Relaxed surfaces of Pa4Re7Ge6 (Im-3m)

Miller indices refer to the conventional cell with roughly a = 8.4 Å. A slab's termination, or an adsorbate's site, needn't be the most stable one. Unless it was free, the lattice is the bulk crystal's, which may come from another functional.

A (111) slab with N added as an adsorbate (Ge18NPa12Re21), relaxed in RPBE with the first 33 atoms held:
52
Lattice="12.0097 0 0 6.0048 10.4007 0 0 0 21.9226" pbc="T T F"
Ge 12.01 4.682 6.356
Ge 10.059 8.06 6.356
Ge 13.96 8.06 6.356
Pa 0 0 6.798
Re 10.574 2.588 6.879
Re 13.445 2.588 6.879
Pa 9.089 5.248 6.93
Pa 14.93 5.248 6.93
Re 7.528 7.863 6.879
Re 16.491 7.863 6.879
Re 8.964 10.35 6.879
Pa 12.01 10.306 6.93
Re 15.055 10.35 6.879
Ge 4.054 2.341 7.022
Ge 7.956 2.341 7.022
Ge 6.005 5.719 7.022
Re 12.01 6.934 7.812
Ge 1.861 1.075 8.951
Ge 10.148 1.075 8.951
Ge 6.005 8.252 8.951
Re 4.504 0.867 9.245
Re 7.506 0.867 9.245
Re 3.002 3.467 9.245
Pa 6.005 3.467 9.245
Re 9.007 3.467 9.245
Pa 12.01 3.467 9.245
Re 4.504 6.067 9.245
Re 7.506 6.067 9.245
Pa 9.007 8.667 9.245
Pa 15.012 8.667 9.245
Ge 10.148 5.859 9.539
Ge 13.871 5.859 9.539
Ge 12.01 9.083 9.539
Re -0.001 0 10.621
Ge 6.006 1.176 11.568
Pa 2.973 1.716 11.588
Pa 9.039 1.716 11.588
Re 10.582 4.34 11.569
Re 13.442 4.338 11.569
Ge 4.022 4.613 11.568
Ge 7.992 4.614 11.569
Pa 6.006 6.97 11.588
Re 9.049 6.994 11.569
Re 14.97 6.992 11.57
Re 10.477 9.472 11.569
Re 13.54 9.469 11.57
Pa 12.01 6.934 11.705
Ge 12.01 2.245 12.127
Ge 7.949 9.279 12.127
Ge 16.069 9.278 12.127
Re 6.007 3.468 12.598
N 6.006 3.467 14.274

A (111) slab with N added as an adsorbate (Ge18NPa12Re21), relaxed in RPBE with the first 18 atoms held:
52
Lattice="12.0097 0 0 6.0048 10.4007 0 0 0 21.9226" pbc="T T F"
Re 6.005 3.467 6.997
Ge 12.01 2.22 7.313
Ge 7.927 9.291 7.313
Ge 16.092 9.291 7.313
Pa 12.01 6.934 7.728
Ge 6.005 1.206 7.912
Pa 2.956 1.707 7.868
Pa 9.053 1.707 7.868
Re 10.588 4.329 7.856
Re 13.432 4.329 7.856
Ge 4.047 4.597 7.912
Ge 7.963 4.597 7.912
Pa 6.005 6.987 7.868
Re 9.043 7.005 7.856
Re 14.977 7.005 7.856
Re 10.465 9.468 7.856
Re 13.555 9.468 7.856
Re 0 0 8.951
Ge 10.193 5.888 9.926
Ge 13.769 5.918 9.913
Ge 12.007 9.03 9.926
Pa 5.975 3.484 10.015
Pa 12.04 3.451 10.137
Pa 15.042 8.649 10.137
Re 4.521 0.9 10.169
Re 7.471 0.876 10.219
Re 2.995 3.531 10.171
Re 8.982 3.492 10.219
Re 4.444 6.041 10.171
Re 7.486 6.035 10.168
Pa 8.992 8.676 10.202
Ge 1.831 1.053 10.492
Ge 10.161 1.067 10.509
Ge 6.009 8.289 10.492
Re 11.971 6.956 11.63
Ge 3.96 2.384 12.354
Ge 7.804 2.428 12.35
Ge 5.921 5.779 12.354
Re 13.313 2.626 12.483
Pa 8.986 5.289 12.511
Pa 14.846 5.296 12.507
Re 16.392 7.958 12.483
Pa 11.923 10.375 12.511
Re 7.555 7.835 12.575
Re 9.002 10.341 12.575
Re 9.02 0.027 12.655
Re 10.491 2.575 12.655
Pa 6.113 10.338 12.772
Ge 11.916 4.718 13.02
Ge 13.882 8.123 13.02
Ge 10.054 8.063 13.107
N 10.313 0.979 13.739

A (111) slab with N added as an adsorbate (Ge18NPa12Re21), relaxed in RPBE with the first 33 atoms held:
52
Lattice="12.0097 0 0 6.0048 10.4007 0 0 0 21.9226" pbc="T T F"
Ge 12.01 4.682 6.356
Ge 10.059 8.06 6.356
Ge 13.96 8.06 6.356
Pa 0 0 6.798
Re 10.574 2.588 6.879
Re 13.445 2.588 6.879
Pa 9.089 5.248 6.93
Pa 14.93 5.248 6.93
Re 7.528 7.863 6.879
Re 16.491 7.863 6.879
Re 8.964 10.35 6.879
Pa 12.01 10.306 6.93
Re 15.055 10.35 6.879
Ge 4.054 2.341 7.022
Ge 7.956 2.341 7.022
Ge 6.005 5.719 7.022
Re 12.01 6.934 7.812
Ge 1.861 1.075 8.951
Ge 10.148 1.075 8.951
Ge 6.005 8.252 8.951
Re 4.504 0.867 9.245
Re 7.506 0.867 9.245
Re 3.002 3.467 9.245
Pa 6.005 3.467 9.245
Re 9.007 3.467 9.245
Pa 12.01 3.467 9.245
Re 4.504 6.067 9.245
Re 7.506 6.067 9.245
Pa 9.007 8.667 9.245
Pa 15.012 8.667 9.245
Ge 10.148 5.859 9.539
Ge 13.871 5.859 9.539
Ge 12.01 9.083 9.539
Re 6.009 10.398 10.627
Ge 4.124 4.553 11.425
Ge 6.066 1.18 11.504
Re 10.675 4.323 11.538
Ge 8.017 4.557 11.504
Re 13.603 9.395 11.538
Pa 3.027 1.683 11.563
Pa 9.091 1.685 11.568
Pa 6.061 6.938 11.563
Re 8.979 7.021 11.579
Re 10.419 9.514 11.579
Re 13.477 4.377 11.7
Re 14.957 6.942 11.7
Pa 11.834 7.035 11.859
Ge 12.068 2.208 12.069
Ge 16.132 9.246 12.069
Ge 7.92 9.295 12.148
Re 6.049 3.442 12.428
N 13.576 6.03 12.756
